Relaxed structures from a DFT study of Sb on Si's site next to interstitial N in Si (Fd-3m)

They can include metastable forms and reference structures, such as a clean host or a free molecule. Learned potentials proposed many of the starting structures, and made any amorphous part.

A periodic cell (NSbSi215, charge +1, net moment 1 μB), relaxed in HSE06:
217
Lattice="16.3327 0 0 0 0 16.3327 0 -16.3327 0" pbc="T T T"
Si 6.153 -15.652 0.684
Si 11.56 -15.655 0.691
Si 0.694 -15.65 0.691
Si 3.429 -12.915 0.694
Si 8.851 -12.932 0.676
Si 14.294 -12.921 0.691
Si 0.692 -10.179 0.688
Si 6.131 -10.207 0.68
Si 11.571 -10.212 0.676
Si 3.408 -7.487 0.674
Si 8.847 -7.492 0.68
Si 14.291 -7.514 0.684
Si 0.688 -4.779 0.685
Si 6.126 -4.769 0.674
Si 11.554 -4.79 0.694
Si 8.818 -2.053 0.688
Si 14.289 -2.054 0.691
Si 3.418 -2.049 0.685
Si 4.796 -14.284 2.03
Si 10.203 -14.291 2.045
Si 15.66 -14.286 2.039
Si 7.492 -11.57 2.038
Si 12.93 -11.564 2.045
Si 2.055 -11.548 2.034
Si 10.209 -8.853 2.038
Si 4.768 -8.846 2.038
Si 12.923 -6.157 2.03
Si 2.049 -6.137 2.043
Si 7.485 -6.129 2.038
Si 4.776 -3.41 2.043
Si 10.187 -3.416 2.034
Si 15.657 -3.418 2.037
Si 2.057 -0.685 2.037
Si 12.925 -0.688 2.039
Si 15.657 -8.849 2.051
Si 7.488 -0.685 2.051
Si 3.438 -15.652 3.37
Si 8.843 -15.654 3.402
Si 14.295 -15.656 3.385
Si 0.692 -12.912 3.379
Si 6.136 -12.927 3.405
Si 11.565 -12.926 3.396
Si 3.411 -10.2 3.409
Si 8.85 -10.211 3.4
Si 14.293 -10.204 3.402
Si 0.688 -7.498 3.402
Si 6.127 -7.488 3.401
Si 11.566 -7.497 3.405
Si 3.414 -4.775 3.395
Si 8.839 -4.772 3.409
Si 14.291 -4.799 3.37
Si 0.692 -2.052 3.385
Si 11.551 -2.053 3.379
Si 6.137 -2.048 3.402
Si 2.089 -14.266 4.697
Si 12.932 -14.293 4.737
Si 15.665 -11.557 4.747
Si 15.649 -6.147 4.743
Si 12.905 -3.45 4.697
Si 2.051 -3.412 4.743
Si 4.786 -0.677 4.743
Si 10.196 -0.693 4.747
Si 15.66 -0.688 4.732
Si 7.485 -14.293 4.765
Si 4.775 -11.563 4.763
Si 10.209 -11.57 4.764
Si 2.048 -8.845 4.773
Si 7.489 -8.85 4.759
Si 12.932 -8.846 4.765
Si 4.768 -6.129 4.766
Si 10.202 -6.136 4.763
Si 7.484 -3.409 4.773
Si 0.746 -15.638 6.022
Si 14.277 -2.107 6.022
Si 6.127 -15.654 6.127
Si 11.556 -15.649 6.081
Si 3.414 -12.929 6.115
Si 8.843 -12.929 6.119
Si 14.288 -12.917 6.081
Si 0.686 -10.211 6.129
Si 6.131 -10.204 6.126
Si 11.568 -10.203 6.119
Si 3.407 -7.48 6.134
Si 8.843 -7.492 6.126
Si 14.293 -7.488 6.127
Si 0.692 -4.798 6.078
Si 6.119 -4.768 6.134
Si 11.568 -4.775 6.115
Si 3.437 -2.053 6.078
Si 8.85 -2.047 6.129
Si 15.74 -14.244 7.357
Si 15.632 -3.457 7.392
Si 12.883 -0.768 7.357
Si 2.096 -0.66 7.392
Si 4.763 -14.291 7.486
Si 10.198 -14.31 7.464
Si 2.053 -11.575 7.484
Si 7.487 -11.569 7.487
Si 12.949 -11.559 7.464
Si 4.767 -8.845 7.486
Si 10.208 -8.848 7.487
Si 15.658 -8.847 7.487
Si 2.037 -6.115 7.485
Si 7.484 -6.128 7.486
Si 12.93 -6.124 7.486
Si 4.754 -3.398 7.485
Si 10.214 -3.414 7.484
Si 7.486 -0.686 7.487
Si 14.586 -15.947 8.427
Si 0.566 -1.927 8.614
Si 3.4 -15.663 8.838
Si 8.846 -15.656 8.848
Si 0.695 -12.944 8.846
Si 6.125 -12.929 8.846
Si 11.54 -12.901 8.774
Si 3.409 -10.208 8.846
Si 8.842 -10.203 8.846
Si 14.295 -10.207 8.848
Si 0.683 -7.481 8.847
Si 6.097 -7.458 8.849
Si 11.568 -7.486 8.846
Si 8.847 -4.77 8.846
Si 14.302 -4.761 8.838
Si 11.583 -2.055 8.846
Si 6.12 -2.044 8.847
Si 3.317 -4.678 8.852
N 15.706 -0.734 9.142
Sb 13.145 -14.506 10.152
Si 2.044 -14.307 10.213
Si 7.484 -14.294 10.205
Si 4.766 -11.57 10.211
Si 10.211 -11.572 10.21
Si 15.691 -11.547 10.195
Si 2.055 -8.835 10.202
Si 7.471 -8.832 10.204
Si 12.933 -8.845 10.205
Si 4.713 -6.074 10.193
Si 10.209 -6.127 10.211
Si 15.652 -6.12 10.206
Si 7.475 -3.416 10.202
Si 12.946 -3.405 10.213
Si 1.891 -3.252 10.175
Si 4.759 -0.681 10.206
Si 10.186 -0.72 10.195
Si 15.443 -0.471 10.831
Si 6.123 -15.655 11.566
Si 3.405 -12.936 11.572
Si 8.849 -12.938 11.562
Si 0.706 -10.193 11.57
Si 6.127 -10.205 11.567
Si 11.577 -10.21 11.562
Si 3.403 -7.469 11.563
Si 8.844 -7.488 11.567
Si 14.294 -7.484 11.566
Si 6.108 -4.764 11.563
Si 11.575 -4.766 11.572
Si 0.661 -4.732 11.557
Si 8.832 -2.067 11.57
Si 3.371 -2.022 11.557
Si 11.508 -15.791 11.667
Si 14.43 -12.869 11.667
Si 0.788 -15.56 11.771
Si 14.199 -2.149 11.771
Si 4.771 -14.293 12.934
Si 10.208 -14.29 12.936
Si 2.052 -11.565 12.936
Si 7.493 -11.568 12.925
Si 12.929 -11.569 12.936
Si 10.207 -8.854 12.925
Si 4.767 -8.837 12.922
Si 15.658 -8.845 12.923
Si 2.036 -6.102 12.91
Si 7.476 -6.128 12.922
Si 12.932 -6.132 12.934
Si 4.741 -3.397 12.91
Si 10.205 -3.413 12.936
Si 7.484 -0.686 12.923
Si 15.662 -3.463 13.022
Si 2.102 -0.69 13.022
Si 15.705 -14.244 13.071
Si 12.883 -0.734 13.071
Si 8.846 -15.663 14.289
Si 14.292 -15.653 14.337
Si 3.448 -15.641 14.344
Si 6.132 -12.927 14.286
Si 11.578 -12.939 14.297
Si 3.414 -10.199 14.285
Si 8.85 -10.211 14.289
Si 14.302 -10.207 14.289
Si 0.683 -7.475 14.277
Si 6.127 -7.488 14.289
Si 11.566 -7.493 14.286
Si 3.402 -4.763 14.285
Si 8.838 -4.775 14.285
Si 14.28 -4.809 14.344
Si 0.689 -2.05 14.329
Si 6.114 -2.044 14.277
Si 0.722 -12.874 14.379
Si 11.513 -2.083 14.379
Si 7.494 -14.29 15.643
Si 4.774 -11.562 15.646
Si 10.211 -11.572 15.648
Si 12.929 -8.855 15.643
Si 2.047 -8.836 15.637
Si 7.488 -8.849 15.65
Si 4.764 -6.125 15.645
Si 10.201 -6.135 15.646
Si 7.475 -3.408 15.637
Si 2.071 -14.282 15.689
Si 12.927 -14.288 15.677
Si 15.655 -11.536 15.689
Si 15.657 -6.155 15.677
Si 2.054 -3.415 15.669
Si 12.921 -3.432 15.689
Si 4.795 -0.686 15.677
Si 10.175 -0.683 15.689
Si 15.659 -0.687 15.681
